Relaxed structures: P-1 HfZrO4(001) [baddeleyite (001)] on Cmce Ta3I7(001)

4 cells of HfZrO4(001) on 1 of Ta3I7(001), with [010] along [1-10]; the film is strained by +3.8% and +0.1% in the plane and −1.7% along its normal. The learned potential PET-MAD placed the film on the substrate, for up to three pairs of terminations. DFT then relaxed up to 6 Å on each side of the interface, with the rest of the substrate held and the rest of the film rigid, and the same atoms of each slab alone.

The interface (32 Hf, 56 I, 128 O, 24 Ta and 32 Zr atoms), relaxed in r2SCAN+rVV10:
272
Lattice="10.5116 0 0 0.3796 10.5048 0 0 0 61.44" pbc="T T F"
I 1.857 9.152 6.844
I 9.625 6.599 7.035
I 0.45 2.342 7.173
I 8.55 10.258 7.172
Ta 10.327 8.824 8.836
Ta 1.569 0.478 8.935
Ta 9.437 1.113 9.277
I 4.07 9.453 9.942
I 1.393 6.817 10.03
I 2.848 2.674 10.133
I 8.09 7.811 10.192
I 6.852 1.134 10.403
I 9.53 3.704 10.38
Ta 1.444 9.395 11.118
Ta 0.562 1.659 11.534
Ta 9.217 9.992 11.527
I 2.313 0.276 13.23
I 4.076 6.673 13.151
I 10.531 8.203 13.23
I 1.293 4.109 13.351
I 6.738 9.361 13.351
I 5.086 2.951 13.473
I 7.759 5.529 13.473
I 9.142 1.42 13.552
Ta 3.782 4.746 15.177
Ta 6.012 6.897 15.177
Ta 6.51 4.149 15.582
I 1.784 6.363 16.325
I 4.468 8.952 16.325
I 2.645 2.551 16.501
I 8.246 7.953 16.501
I 6.423 1.553 16.677
I 9.107 4.142 16.677
Ta 4.381 6.356 17.42
Ta 4.88 3.608 17.825
Ta 7.109 5.759 17.825
I 1.749 9.085 19.449
I 3.132 4.976 19.528
I 5.805 7.554 19.528
I 4.153 1.143 19.65
I 9.599 6.396 19.65
I 0.36 2.302 19.772
I 8.578 10.228 19.772
I 6.815 3.832 19.851
Ta 1.664 0.506 21.476
Ta 10.325 8.86 21.476
Ta 9.447 1.104 21.881
I 1.357 6.805 22.624
I 4.042 9.394 22.624
I 2.8 2.701 22.8
I 8.091 7.804 22.8
I 6.85 1.11 22.976
I 9.534 3.7 22.976
Ta 1.444 9.401 23.719
Ta 0.566 1.644 24.124
Ta 9.227 9.999 24.124
I 4.076 6.673 25.748
I 2.313 0.276 25.827
I 10.531 8.203 25.827
I 1.293 4.109 25.949
I 6.738 9.361 25.949
I 9.142 1.42 26.15
I 5.086 2.951 26.071
I 7.759 5.529 26.071
Ta 3.804 4.726 27.803
Ta 5.989 6.893 27.787
Ta 6.557 4.127 28.13
I 1.771 6.332 28.936
I 4.446 8.953 28.938
I 6.544 1.568 29.239
I 2.743 2.504 29.165
I 8.253 8.01 29.184
I 9.162 4.261 29.26
Ta 4.334 6.363 30.047
Ta 7.022 5.781 30.311
Ta 4.998 3.607 30.446
I 3.15 4.864 32.142
I 5.801 7.55 32.139
I 4.648 1.208 32.327
I 7.131 3.932 32.309
O 7.787 2.126 34.508
O 2.315 2.196 34.492
O 2.643 7.434 34.459
O 7.954 7.415 34.478
O 10.341 4.544 34.807
O 10.563 9.751 34.832
O 5.27 9.672 34.934
O 5.083 4.463 34.967
Zr 3.682 0.923 35.282
Zr 8.975 0.838 35.415
Zr 3.877 6.137 35.367
Zr 9.143 6.13 35.406
Hf 6.509 3.29 35.704
Hf 1.196 3.363 35.663
Hf 1.452 8.595 35.651
Hf 6.692 8.556 35.7
O 2.448 4.919 36.035
O 2.672 10.175 36.012
O 7.732 4.875 36.062
O 7.926 10.12 36.071
O 5.309 1.685 36.485
O 10.562 1.73 36.529
O 5.511 6.937 36.516
O 0.259 6.985 36.511
O 2.778 2.026 37.003
O 8.007 2.001 37.047
O 2.96 7.273 37.014
O 8.212 7.252 37.045
O 5.855 3.986 37.627
O 0.54 4.061 37.596
O 6.043 9.247 37.632
O 0.759 9.307 37.577
Hf 1.565 0.532 37.873
Hf 6.794 0.502 37.903
Hf 1.736 5.777 37.89
Hf 6.986 5.754 37.905
Zr 4.268 2.811 38.269
Zr 9.525 2.814 38.285
Zr 4.465 8.069 38.276
Zr 9.732 8.081 38.271
O 8.453 4.544 38.61
O 3.2 4.55 38.589
O 3.391 9.802 38.591
O 8.653 9.803 38.604
O 0.07 1.19 39.226
O 5.308 1.181 39.226
O 0.248 6.448 39.226
O 5.496 6.431 39.231
O 2.608 1.648 39.519
O 7.857 1.637 39.533
O 2.791 6.897 39.522
O 8.042 6.889 39.531
O 4.904 3.52 40.225
O 10.16 3.52 40.225
O 5.094 8.772 40.225
O 10.35 8.772 40.225
Zr 3.689 0.042 40.477
Zr 8.945 0.042 40.477
Zr 3.879 5.295 40.477
Zr 9.135 5.295 40.477
Hf 1.168 2.336 40.91
Hf 6.424 2.336 40.91
Hf 1.358 7.588 40.91
Hf 6.614 7.588 40.91
O 2.276 4.094 41.132
O 7.532 4.094 41.132
O 2.466 9.347 41.132
O 7.722 9.347 41.132
O 5.231 0.767 41.858
O 10.487 0.767 41.858
O 5.421 6.019 41.858
O 10.677 6.019 41.858
O 2.669 1.166 42.076
O 7.925 1.166 42.076
O 2.859 6.418 42.076
O 8.115 6.418 42.076
O 0.556 3.094 42.798
O 5.812 3.094 42.798
O 0.746 8.347 42.798
O 6.002 8.347 42.798
Hf 1.667 4.851 43.025
Hf 6.923 4.851 43.025
Hf 1.857 10.103 43.025
Hf 7.113 10.103 43.025
Zr 4.211 1.889 43.458
Zr 9.467 1.889 43.458
Zr 4.401 7.141 43.458
Zr 9.657 7.141 43.458
O 3.186 3.664 43.707
O 8.442 3.664 43.707
O 3.376 8.917 43.707
O 8.631 8.917 43.707
O 0.027 0.288 44.438
O 5.283 0.288 44.438
O 0.217 5.54 44.438
O 5.473 5.54 44.438
O 2.579 0.76 44.634
O 7.835 0.76 44.634
O 2.769 6.012 44.634
O 8.025 6.012 44.634
O 4.861 2.635 45.362
O 10.117 2.635 45.362
O 5.051 7.887 45.362
O 10.307 7.887 45.362
Zr 3.836 4.41 45.614
Zr 9.091 4.41 45.614
Zr 4.025 9.662 45.614
Zr 9.281 9.662 45.614
Hf 1.125 1.451 46.047
Hf 6.381 1.451 46.047
Hf 1.315 6.703 46.047
Hf 6.571 6.703 46.047
O 2.233 3.209 46.269
O 7.489 3.209 46.269
O 2.423 8.461 46.269
O 7.678 8.461 46.269
O 5.378 5.134 46.995
O 10.634 5.134 46.995
O 5.568 10.386 46.995
O 10.823 10.386 46.995
O 2.626 0.281 47.213
O 7.882 0.281 47.213
O 2.816 5.533 47.213
O 8.072 5.533 47.213
O 0.513 2.209 47.935
O 5.769 2.209 47.935
O 0.703 7.462 47.935
O 5.958 7.462 47.935
Hf 1.624 3.966 48.162
Hf 6.88 3.966 48.162
Hf 1.814 9.218 48.162
Hf 7.07 9.218 48.162
Zr 4.168 1.004 48.595
Zr 9.424 1.004 48.595
Zr 4.358 6.256 48.595
Zr 9.614 6.256 48.595
O 3.143 2.779 48.844
O 8.398 2.779 48.844
O 3.332 8.032 48.844
O 8.588 8.032 48.844
O 0.191 4.664 49.539
O 5.446 4.664 49.539
O 0.38 9.916 49.539
O 5.636 9.916 49.539
O 2.736 5.107 49.851
O 7.992 5.107 49.851
O 2.926 10.36 49.851
O 8.182 10.36 49.851
O 4.861 1.759 50.461
O 10.116 1.759 50.461
O 5.05 7.012 50.461
O 10.306 7.012 50.461
Zr 3.764 3.474 50.806
Zr 9.02 3.474 50.806
Zr 3.954 8.726 50.806
Zr 9.21 8.726 50.806
Hf 1.051 0.529 51.181
Hf 6.306 0.529 51.181
Hf 1.24 5.781 51.181
Hf 6.496 5.781 51.181
O 2.236 2.258 51.499
O 7.492 2.258 51.499
O 2.426 7.511 51.499
O 7.682 7.511 51.499
O 5.275 4.291 52.04
O 10.531 4.291 52.04
O 5.465 9.543 52.04
O 10.721 9.543 52.04
O 2.719 4.581 52.584
O 7.975 4.581 52.584
O 2.909 9.833 52.584
O 8.164 9.833 52.584
O 0.296 1.423 53.01
O 5.552 1.423 53.01
O 0.486 6.676 53.01
O 5.742 6.676 53.01
Hf 1.537 2.973 53.43
Hf 6.793 2.973 53.43
Hf 1.727 8.226 53.43
Hf 6.983 8.226 53.43
Zr 4.147 0.183 53.691
Zr 9.403 0.183 53.691
Zr 4.337 5.435 53.691
Zr 9.593 5.435 53.691
O 2.913 1.778 54.245
O 8.169 1.778 54.245
O 3.103 7.031 54.245
O 8.359 7.031 54.245
O 0.297 4.147 54.596
O 5.553 4.147 54.596
O 0.487 9.399 54.596
O 5.743 9.399 54.596

The strained slab of P-1 HfZrO4(001) [baddeleyite (001)] alone (32 Hf, 128 O and 32 Zr atoms), relaxed in r2SCAN+rVV10:
192
Lattice="10.5116 0 0 0.3796 10.5048 0 0 0 33.6" pbc="T T F"
O 2.486 2.154 6.743
O 7.743 2.154 6.743
O 2.676 7.406 6.743
O 7.932 7.406 6.743
O 5.128 4.506 7.117
O 10.384 4.506 7.117
O 5.318 9.759 7.117
O 10.574 9.759 7.117
Zr 3.704 0.872 7.645
Zr 8.96 0.872 7.645
Zr 3.894 6.124 7.645
Zr 9.15 6.124 7.645
Hf 1.256 3.325 7.916
Hf 6.512 3.325 7.916
Hf 1.446 8.577 7.916
Hf 6.702 8.577 7.916
O 2.494 4.877 8.32
O 7.75 4.877 8.32
O 2.684 10.13 8.32
O 7.94 10.13 8.32
O 0.074 1.716 8.762
O 5.33 1.716 8.762
O 0.264 6.968 8.762
O 5.52 6.968 8.762
O 2.777 2.001 9.295
O 8.032 2.001 9.295
O 2.966 7.253 9.295
O 8.222 7.253 9.295
O 0.571 4.03 9.85
O 5.826 4.03 9.85
O 0.76 9.283 9.85
O 6.016 9.283 9.85
Hf 1.552 0.51 10.158
Hf 6.808 0.511 10.158
Hf 1.742 5.763 10.158
Hf 6.998 5.763 10.158
Zr 4.283 2.82 10.535
Zr 9.539 2.82 10.535
Zr 4.473 8.072 10.535
Zr 9.729 8.072 10.535
O 3.198 4.54 10.869
O 8.454 4.54 10.869
O 3.388 9.792 10.869
O 8.643 9.792 10.869
O 0.058 1.184 11.486
O 5.314 1.184 11.486
O 0.248 6.436 11.486
O 5.504 6.436 11.486
O 2.602 1.635 11.792
O 7.858 1.635 11.792
O 2.792 6.888 11.792
O 8.048 6.888 11.792
O 4.908 3.517 12.49
O 10.164 3.517 12.49
O 5.098 8.769 12.49
O 10.353 8.769 12.49
Zr 3.692 0.039 12.742
Zr 8.948 0.039 12.742
Zr 3.882 5.292 12.742
Zr 9.138 5.292 12.742
Hf 1.172 2.333 13.174
Hf 6.428 2.333 13.174
Hf 1.361 7.585 13.174
Hf 6.617 7.585 13.174
O 2.28 4.091 13.397
O 7.535 4.091 13.397
O 2.469 9.344 13.397
O 7.725 9.344 13.397
O 5.235 0.764 14.123
O 10.491 0.764 14.123
O 5.425 6.016 14.123
O 10.68 6.016 14.123
O 2.673 1.163 14.341
O 7.928 1.163 14.341
O 2.863 6.415 14.341
O 8.118 6.415 14.341
O 0.559 3.091 15.063
O 5.815 3.091 15.063
O 0.749 8.344 15.063
O 6.005 8.344 15.063
Hf 1.671 4.848 15.29
Hf 6.927 4.848 15.29
Hf 1.86 10.1 15.29
Hf 7.116 10.1 15.29
Zr 4.215 1.886 15.723
Zr 9.47 1.886 15.723
Zr 4.404 7.138 15.723
Zr 9.66 7.138 15.723
O 3.189 3.661 15.972
O 8.445 3.661 15.972
O 3.379 8.914 15.972
O 8.635 8.914 15.972
O 0.03 0.285 16.703
O 5.286 0.285 16.703
O 0.22 5.537 16.703
O 5.476 5.537 16.703
O 2.583 0.756 16.898
O 7.838 0.756 16.898
O 2.772 6.009 16.898
O 8.028 6.009 16.898
O 4.864 2.632 17.627
O 10.12 2.632 17.627
O 5.054 7.884 17.627
O 10.31 7.884 17.627
Zr 3.839 4.407 17.879
Zr 9.095 4.407 17.879
Zr 4.029 9.659 17.879
Zr 9.284 9.659 17.879
Hf 1.128 1.448 18.312
Hf 6.384 1.448 18.312
Hf 1.318 6.7 18.312
Hf 6.574 6.7 18.312
O 2.236 3.206 18.534
O 7.492 3.206 18.534
O 2.426 8.458 18.534
O 7.682 8.458 18.534
O 5.381 5.131 19.26
O 10.637 5.131 19.26
O 5.571 10.383 19.26
O 10.827 10.383 19.26
O 2.629 0.278 19.478
O 7.885 0.278 19.478
O 2.819 5.53 19.478
O 8.075 5.53 19.478
O 0.516 2.206 20.2
O 5.772 2.206 20.2
O 0.706 7.458 20.2
O 5.962 7.458 20.2
Hf 1.627 3.962 20.427
Hf 6.883 3.962 20.427
Hf 1.817 9.215 20.427
Hf 7.073 9.215 20.427
Zr 4.171 1.001 20.86
Zr 9.427 1.001 20.86
Zr 4.361 6.253 20.86
Zr 9.617 6.253 20.86
O 3.146 2.776 21.109
O 8.402 2.776 21.109
O 3.336 8.029 21.109
O 8.591 8.029 21.109
O 0.194 4.661 21.804
O 5.45 4.661 21.804
O 0.384 9.913 21.804
O 5.64 9.913 21.804
O 2.739 5.104 22.116
O 7.995 5.104 22.116
O 2.929 10.357 22.116
O 8.185 10.357 22.116
O 4.864 1.756 22.725
O 10.12 1.756 22.725
O 5.054 7.009 22.725
O 10.31 7.009 22.725
Zr 3.767 3.471 23.071
Zr 9.023 3.471 23.071
Zr 3.957 8.723 23.071
Zr 9.213 8.723 23.071
Hf 1.054 0.526 23.446
Hf 6.31 0.526 23.446
Hf 1.244 5.778 23.446
Hf 6.5 5.778 23.446
O 2.24 2.255 23.764
O 7.496 2.255 23.764
O 2.43 7.508 23.764
O 7.685 7.508 23.764
O 5.279 4.288 24.305
O 10.534 4.288 24.305
O 5.468 9.54 24.305
O 10.724 9.54 24.305
O 2.722 4.577 24.849
O 7.978 4.577 24.849
O 2.912 9.83 24.849
O 8.168 9.83 24.849
O 0.299 1.42 25.275
O 5.555 1.42 25.275
O 0.489 6.672 25.275
O 5.745 6.672 25.275
Hf 1.541 2.97 25.695
Hf 6.796 2.97 25.695
Hf 1.73 8.223 25.695
Hf 6.986 8.223 25.695
Zr 4.151 0.18 25.956
Zr 9.406 0.18 25.956
Zr 4.34 5.432 25.956
Zr 9.596 5.432 25.956
O 2.917 1.775 26.51
O 8.172 1.775 26.51
O 3.106 7.028 26.51
O 8.362 7.028 26.51
O 0.3 4.144 26.861
O 5.556 4.144 26.861
O 0.49 9.396 26.861
O 5.746 9.396 26.861

The interface (32 Hf, 56 I, 128 O, 24 Ta and 32 Zr atoms), relaxed in r2SCAN+rVV10:
272
Lattice="10.5116 0 0 0.3796 10.5048 0 0 0 61.44" pbc="T T F"
I 1.857 9.152 6.9
I 9.625 6.599 7.091
I 0.45 2.342 7.229
I 8.55 10.258 7.228
Ta 10.327 8.824 8.892
Ta 1.569 0.478 8.992
Ta 9.437 1.113 9.333
I 4.07 9.453 9.998
I 1.393 6.817 10.086
I 2.848 2.674 10.189
I 8.09 7.811 10.248
I 9.53 3.704 10.436
I 6.852 1.134 10.459
Ta 1.444 9.395 11.175
Ta 0.562 1.659 11.591
Ta 9.217 9.992 11.583
I 4.076 6.673 13.207
I 2.313 0.276 13.286
I 10.531 8.203 13.286
I 1.293 4.109 13.408
I 6.738 9.361 13.408
I 5.086 2.951 13.53
I 7.759 5.529 13.53
I 9.142 1.42 13.608
Ta 3.782 4.746 15.233
Ta 6.012 6.897 15.233
Ta 6.51 4.149 15.638
I 1.784 6.363 16.381
I 4.468 8.952 16.381
I 2.645 2.551 16.557
I 8.246 7.953 16.557
I 6.423 1.553 16.733
I 9.107 4.142 16.733
Ta 4.381 6.356 17.476
Ta 4.88 3.608 17.881
Ta 7.109 5.759 17.881
I 1.749 9.085 19.506
I 3.132 4.976 19.584
I 5.805 7.554 19.584
I 4.153 1.143 19.706
I 9.599 6.396 19.706
I 0.36 2.302 19.828
I 8.578 10.228 19.828
I 6.815 3.832 19.907
Ta 1.664 0.506 21.532
Ta 10.325 8.86 21.532
Ta 9.447 1.104 21.937
I 1.357 6.805 22.68
I 4.042 9.394 22.68
I 2.8 2.701 22.856
I 8.091 7.804 22.856
I 6.85 1.11 23.032
I 9.534 3.7 23.032
Ta 1.444 9.401 23.775
Ta 0.566 1.644 24.18
Ta 9.227 9.999 24.18
I 4.076 6.673 25.804
I 2.313 0.276 25.883
I 10.531 8.203 25.883
I 1.293 4.109 26.005
I 6.738 9.361 26.005
I 5.086 2.951 26.127
I 7.759 5.529 26.127
I 9.142 1.42 26.206
Ta 3.792 4.728 27.845
Ta 5.985 6.896 27.836
Ta 6.546 4.135 28.206
I 1.75 6.346 28.947
I 4.428 8.973 28.958
I 2.721 2.513 29.225
I 8.243 8.023 29.245
I 6.521 1.584 29.37
I 9.138 4.265 29.382
Ta 4.306 6.39 30.07
Ta 6.996 5.812 30.379
Ta 4.958 3.642 30.509
I 3.121 4.934 32.144
I 5.743 7.593 32.176
I 7.011 4.008 32.437
I 4.477 1.316 32.545
O 1.842 1.812 34.435
O 7.475 1.781 34.45
O 2.223 7.011 34.402
O 7.63 6.993 34.44
O 10.122 4.228 34.761
O 5.077 9.28 34.824
O 10.307 9.385 34.783
O 4.857 4.122 34.905
Hf 6.03 0.577 35.223
Hf 0.718 0.488 35.337
Hf 0.948 5.781 35.326
Hf 6.226 5.768 35.288
Zr 3.389 2.878 35.496
Zr 8.752 2.977 35.535
Zr 3.609 8.155 35.536
Zr 8.879 8.204 35.541
O 2.22 4.467 35.993
O 7.487 4.479 36.008
O 2.438 9.734 35.994
O 7.656 9.759 35.961
O 4.448 1.257 36.375
O 4.668 6.521 36.427
O 9.715 1.306 36.479
O 9.926 6.567 36.48
O 6.928 1.597 36.936
O 7.157 6.846 36.949
O 1.727 1.586 36.973
O 1.922 6.847 36.962
O 4.047 3.538 37.521
O 9.382 3.624 37.513
O 4.262 8.817 37.531
O 9.538 8.873 37.521
Zr 8.049 0.086 37.846
Zr 2.821 0.057 37.861
Zr 3.01 5.299 37.858
Zr 8.26 5.332 37.869
Hf 5.54 2.401 38.241
Hf 0.483 7.648 38.249
Hf 5.738 7.647 38.245
Hf 0.304 2.385 38.259
O 1.46 4.095 38.541
O 6.712 4.097 38.533
O 6.9 9.348 38.53
O 1.643 9.353 38.532
O 4.392 0.795 39.151
O 9.637 0.799 39.164
O 4.582 6.041 39.156
O 9.833 6.052 39.168
O 1.822 1.175 39.49
O 7.075 1.182 39.477
O 2.013 6.428 39.482
O 7.267 6.432 39.483
O 4.953 3.111 40.17
O 10.209 3.111 40.17
O 5.143 8.363 40.17
O 10.398 8.363 40.17
Hf 0.808 4.867 40.397
Hf 6.064 4.867 40.397
Hf 0.998 10.12 40.397
Hf 6.254 10.12 40.397
Zr 3.352 1.906 40.83
Zr 8.608 1.906 40.83
Zr 3.542 7.158 40.83
Zr 8.798 7.158 40.83
O 2.327 3.681 41.079
O 7.583 3.681 41.079
O 2.517 8.933 41.079
O 7.772 8.933 41.079
O 4.424 0.304 41.81
O 9.68 0.304 41.81
O 4.614 5.557 41.81
O 9.869 5.557 41.81
O 1.72 0.776 42.006
O 6.976 0.776 42.006
O 1.91 6.029 42.006
O 7.166 6.029 42.006
O 4.002 2.651 42.735
O 9.258 2.651 42.735
O 4.192 7.904 42.735
O 9.448 7.904 42.735
Zr 2.976 4.426 42.987
Zr 8.232 4.426 42.987
Zr 3.166 9.679 42.987
Zr 8.422 9.679 42.987
Hf 0.266 1.467 43.419
Hf 5.522 1.467 43.419
Hf 0.456 6.72 43.419
Hf 5.712 6.72 43.419
O 1.374 3.226 43.642
O 6.63 3.226 43.642
O 1.564 8.478 43.642
O 6.819 8.478 43.642
O 4.519 5.151 44.368
O 9.775 5.151 44.368
O 4.709 10.403 44.368
O 9.964 10.403 44.368
O 1.767 0.298 44.586
O 7.023 0.298 44.586
O 1.957 5.55 44.586
O 7.213 5.55 44.586
O 4.91 2.226 45.308
O 10.165 2.226 45.308
O 5.099 7.478 45.308
O 10.355 7.478 45.308
Hf 0.765 3.982 45.535
Hf 6.021 3.982 45.535
Hf 0.955 9.234 45.535
Hf 6.211 9.234 45.535
Zr 3.309 1.02 45.968
Zr 8.565 1.02 45.968
Zr 3.499 6.273 45.968
Zr 8.755 6.273 45.968
O 2.284 2.796 46.217
O 7.539 2.796 46.217
O 2.473 8.048 46.217
O 7.729 8.048 46.217
O 4.57 4.672 46.947
O 9.826 4.672 46.947
O 4.76 9.924 46.947
O 10.016 9.924 46.947
O 1.867 5.143 47.143
O 7.122 5.143 47.143
O 2.057 10.396 47.143
O 7.312 10.396 47.143
O 3.959 1.766 47.872
O 9.214 1.766 47.872
O 4.149 7.019 47.872
O 9.404 7.019 47.872
Zr 2.933 3.541 48.124
Zr 8.189 3.541 48.124
Zr 3.123 8.794 48.124
Zr 8.379 8.794 48.124
Hf 0.223 0.582 48.557
Hf 5.479 0.582 48.557
Hf 0.412 5.835 48.557
Hf 5.668 5.835 48.557
O 1.331 2.341 48.779
O 6.586 2.341 48.779
O 1.52 7.593 48.779
O 6.776 7.593 48.779
O 4.462 4.277 49.459
O 9.718 4.277 49.459
O 4.652 9.529 49.459
O 9.908 9.529 49.459
O 1.893 4.649 49.804
O 7.149 4.649 49.804
O 2.083 9.901 49.804
O 7.339 9.901 49.804
O 4.808 1.366 50.402
O 10.064 1.366 50.402
O 4.997 6.619 50.402
O 10.253 6.619 50.402
Hf 0.73 3.066 50.717
Hf 5.986 3.066 50.717
Hf 0.92 8.318 50.717
Hf 6.176 8.318 50.717
Zr 3.285 0.146 51.083
Zr 8.541 0.146 51.083
Zr 3.475 5.399 51.083
Zr 8.731 5.399 51.083
O 2.148 1.831 51.469
O 7.404 1.831 51.469
O 2.338 7.083 51.469
O 7.594 7.083 51.469
O 4.551 3.873 51.98
O 9.807 3.873 51.98
O 4.741 9.125 51.98
O 9.997 9.125 51.98
O 1.777 4.114 52.555
O 7.033 4.114 52.555
O 1.966 9.366 52.555
O 7.222 9.366 52.555
O 4.054 0.984 52.944
O 9.31 0.984 52.944
O 4.244 6.237 52.944
O 9.499 6.237 52.944
Zr 2.813 2.487 53.469
Zr 8.069 2.487 53.469
Zr 3.003 7.739 53.469
Zr 8.259 7.739 53.469
Hf 0.239 4.923 53.664
Hf 5.495 4.923 53.664
Hf 0.429 10.175 53.664
Hf 5.685 10.175 53.664
O 1.403 1.26 54.203
O 6.659 1.26 54.203
O 1.593 6.513 54.203
O 6.848 6.513 54.203
O 4.191 3.673 54.529
O 9.446 3.673 54.529
O 4.38 8.926 54.529
O 9.636 8.926 54.529

The strained slab of P-1 HfZrO4(001) [baddeleyite (001)] alone (32 Hf, 128 O and 32 Zr atoms), relaxed in r2SCAN+rVV10:
192
Lattice="10.5116 0 0 0.3796 10.5048 0 0 0 33.6" pbc="T T F"
O 2.086 1.739 6.745
O 7.342 1.739 6.745
O 2.276 6.991 6.745
O 7.531 6.991 6.745
O 4.877 4.131 7.11
O 10.133 4.131 7.11
O 5.067 9.384 7.11
O 10.323 9.384 7.11
Hf 0.788 0.505 7.62
Hf 6.044 0.505 7.62
Hf 0.978 5.758 7.62
Hf 6.234 5.758 7.62
Zr 3.452 2.923 7.822
Zr 8.708 2.923 7.822
Zr 3.642 8.176 7.822
Zr 8.898 8.175 7.822
O 2.229 4.447 8.329
O 7.485 4.447 8.329
O 2.419 9.7 8.329
O 7.675 9.7 8.329
O 4.489 1.292 8.735
O 9.745 1.292 8.736
O 4.679 6.544 8.735
O 9.935 6.544 8.735
O 1.722 1.556 9.287
O 6.977 1.556 9.287
O 1.911 6.809 9.287
O 7.167 6.808 9.287
O 4.109 3.576 9.826
O 9.365 3.576 9.826
O 4.299 8.829 9.826
O 9.555 8.829 9.826
Zr 2.811 0.03 10.191
Zr 8.067 0.03 10.191
Zr 3.001 5.283 10.191
Zr 8.257 5.283 10.191
Hf 0.295 2.365 10.564
Hf 5.551 2.365 10.564
Hf 0.485 7.618 10.564
Hf 5.741 7.617 10.564
O 1.466 4.06 10.867
O 6.722 4.059 10.867
O 1.656 9.312 10.867
O 6.912 9.312 10.867
O 4.39 0.771 11.476
O 9.645 0.771 11.476
O 4.579 6.023 11.476
O 9.835 6.023 11.476
O 1.821 1.146 11.812
O 7.076 1.146 11.812
O 2.01 6.398 11.812
O 7.266 6.398 11.812
O 4.948 3.082 12.495
O 10.204 3.082 12.495
O 5.138 8.335 12.495
O 10.394 8.335 12.495
Hf 0.804 4.838 12.722
Hf 6.059 4.838 12.722
Hf 0.993 10.091 12.722
Hf 6.249 10.091 12.722
Zr 3.347 1.877 13.155
Zr 8.603 1.877 13.155
Zr 3.537 7.129 13.155
Zr 8.793 7.129 13.155
O 2.322 3.652 13.403
O 7.578 3.652 13.403
O 2.512 8.905 13.403
O 7.768 8.905 13.403
O 4.419 0.276 14.134
O 9.675 0.276 14.134
O 4.609 5.528 14.134
O 9.865 5.528 14.134
O 1.716 0.747 14.33
O 6.971 0.747 14.33
O 1.905 6 14.33
O 7.161 6 14.33
O 3.997 2.623 15.059
O 9.253 2.623 15.059
O 4.187 7.875 15.059
O 9.443 7.875 15.059
Zr 2.972 4.398 15.311
Zr 8.227 4.398 15.311
Zr 3.161 9.65 15.311
Zr 8.417 9.65 15.311
Hf 0.261 1.439 15.743
Hf 5.517 1.439 15.743
Hf 0.451 6.691 15.743
Hf 5.707 6.691 15.743
O 1.369 3.197 15.966
O 6.625 3.197 15.966
O 1.559 8.449 15.966
O 6.815 8.449 15.966
O 4.514 5.122 16.692
O 9.77 5.122 16.692
O 4.704 10.374 16.692
O 9.96 10.374 16.692
O 1.762 0.269 16.91
O 7.018 0.269 16.91
O 1.952 5.521 16.91
O 7.208 5.521 16.91
O 4.905 2.197 17.632
O 10.161 2.197 17.632
O 5.095 7.449 17.632
O 10.35 7.449 17.632
Hf 0.76 3.953 17.859
Hf 6.016 3.953 17.859
Hf 0.95 9.206 17.859
Hf 6.206 9.206 17.859
Zr 3.304 0.992 18.292
Zr 8.56 0.992 18.292
Zr 3.494 6.244 18.292
Zr 8.75 6.244 18.292
O 2.279 2.767 18.541
O 7.535 2.767 18.541
O 2.469 8.02 18.541
O 7.724 8.02 18.541
O 4.566 4.643 19.272
O 9.821 4.643 19.272
O 4.755 9.895 19.272
O 10.011 9.895 19.272
O 1.862 5.115 19.468
O 7.118 5.115 19.468
O 2.052 10.367 19.468
O 7.308 10.367 19.468
O 3.954 1.738 20.196
O 9.21 1.738 20.196
O 4.144 6.99 20.196
O 9.4 6.99 20.196
Zr 2.928 3.513 20.448
Zr 8.184 3.513 20.448
Zr 3.118 8.765 20.448
Zr 8.374 8.765 20.448
Hf 0.218 0.554 20.881
Hf 5.474 0.554 20.881
Hf 0.408 5.806 20.881
Hf 5.664 5.806 20.881
O 1.326 2.312 21.103
O 6.582 2.312 21.103
O 1.516 7.564 21.103
O 6.771 7.564 21.103
O 4.458 4.248 21.783
O 9.713 4.248 21.783
O 4.647 9.501 21.783
O 9.903 9.501 21.783
O 1.888 4.62 22.128
O 7.144 4.62 22.128
O 2.078 9.872 22.128
O 7.334 9.872 22.128
O 4.803 1.338 22.726
O 10.059 1.338 22.726
O 4.993 6.59 22.726
O 10.249 6.59 22.726
Hf 0.726 3.037 23.041
Hf 5.981 3.037 23.041
Hf 0.915 8.289 23.041
Hf 6.171 8.289 23.041
Zr 3.281 0.117 23.407
Zr 8.537 0.117 23.407
Zr 3.471 5.37 23.407
Zr 8.726 5.37 23.407
O 2.144 1.802 23.793
O 7.399 1.802 23.793
O 2.333 7.054 23.793
O 7.589 7.054 23.793
O 4.546 3.844 24.305
O 9.802 3.844 24.305
O 4.736 9.097 24.305
O 9.992 9.097 24.305
O 1.772 4.085 24.879
O 7.028 4.085 24.879
O 1.962 9.337 24.879
O 7.218 9.337 24.879
O 4.049 0.956 25.268
O 9.305 0.956 25.268
O 4.239 6.208 25.268
O 9.495 6.208 25.268
Zr 2.809 2.458 25.793
Zr 8.065 2.458 25.793
Zr 2.999 7.71 25.793
Zr 8.254 7.71 25.793
Hf 0.234 4.894 25.988
Hf 5.49 4.894 25.988
Hf 0.424 10.146 25.988
Hf 5.68 10.146 25.988
O 1.398 1.232 26.527
O 6.654 1.232 26.527
O 1.588 6.484 26.527
O 6.844 6.484 26.527
O 4.186 3.644 26.853
O 9.442 3.644 26.853
O 4.376 8.897 26.853
O 9.631 8.897 26.853
